Relaxed structures: P4/nmm SnO(001) on I41/amd TiO2(112)

2 cells of SnO(001) on 1 of TiO2(112), with [1-10] along [1-10]; the film is strained by +1.7% and −0.3% in the plane and +0.1% along its normal. The learned potential PET-MAD placed the film on the substrate, for up to three pairs of terminations. DFT then relaxed up to 6 Å on each side of the interface, with the rest of the substrate held and the rest of the film rigid, and the same atoms of each slab alone.

The strained slab of P4/nmm SnO(001) alone (20 O and 20 Sn atoms), relaxed in r2SCAN+rVV10:
40
Lattice="5.3533 0 0 0 5.4594 0 0 0 35.84" pbc="T T F"
Sn 0.669 1.775 7.105
Sn 3.347 4.504 7.103
O 2.006 0.409 8.256
O 4.684 0.408 8.256
O 2.007 3.139 8.257
O 4.683 3.138 8.257
Sn 3.346 1.774 9.402
Sn 0.669 4.504 9.402
Sn 0.667 1.765 12.001
Sn 3.344 4.495 12.001
O 2.006 0.4 13.146
O 4.682 0.398 13.145
O 2.005 3.128 13.145
O 4.682 3.13 13.146
Sn 3.345 1.766 14.289
Sn 0.668 4.495 14.289
Sn 0.667 1.765 16.777
Sn 3.344 4.495 16.777
O 2.006 0.4 17.922
O 4.682 0.398 17.921
O 2.005 3.128 17.921
O 4.682 3.13 17.922
Sn 3.345 1.766 19.066
Sn 0.668 4.495 19.066
Sn 0.667 1.765 21.554
Sn 3.344 4.495 21.554
O 2.006 0.4 22.699
O 4.682 0.398 22.698
O 2.005 3.128 22.698
O 4.682 3.13 22.699
Sn 3.345 1.766 23.843
Sn 0.668 4.495 23.843
Sn 0.671 1.774 26.439
Sn 3.348 4.504 26.439
O 2.008 0.409 27.585
O 4.684 0.409 27.584
O 2.007 3.139 27.584
O 4.685 3.139 27.585
Sn 3.348 1.775 28.737
Sn 0.671 4.505 28.737
